Relaxed crystal structures

ThBi (Fm-3m), relaxed in r2SCAN+rVV10:
{"group": "Fm-3m", "cell": {"a": 6.463}, "sites": [["Th", "4a", 0, 0, 0], ["Bi", "4b", 0.5, 0.5, 0.5]]}

AcPo (Fm-3m), relaxed in r2SCAN+rVV10:
{"group": "Fm-3m", "cell": {"a": 6.82}, "sites": [["Ac", "4a", 0, 0, 0], ["Po", "4b", 0.5, 0.5, 0.5]]}

ThPb (Fm-3m), relaxed in r2SCAN+rVV10:
{"group": "Fm-3m", "cell": {"a": 6.452}, "sites": [["Th", "4a", 0, 0, 0], ["Pb", "4b", 0.5, 0.5, 0.5]]}

ThSn (Fm-3m), relaxed in r2SCAN+rVV10:
{"group": "Fm-3m", "cell": {"a": 6.396}, "sites": [["Th", "4a", 0, 0, 0], ["Sn", "4b", 0.5, 0.5, 0.5]]}

ThPb (Fm-3m), relaxed in PBEsol:
{"group": "Fm-3m", "cell": {"a": 6.4}, "sites": [["Th", "4a", 0, 0, 0], ["Pb", "4b", 0.5, 0.5, 0.5]]}

TlPo (Fm-3m), relaxed in PBEsol:
{"group": "Fm-3m", "cell": {"a": 6.437}, "sites": [["Tl", "4a", 0, 0, 0], ["Po", "4b", 0.5, 0.5, 0.5]]}

CdPo (Fm-3m), relaxed in r2SCAN+rVV10:
{"group": "Fm-3m", "cell": {"a": 6.204}, "sites": [["Cd", "4a", 0, 0, 0], ["Po", "4b", 0.5, 0.5, 0.5]]}
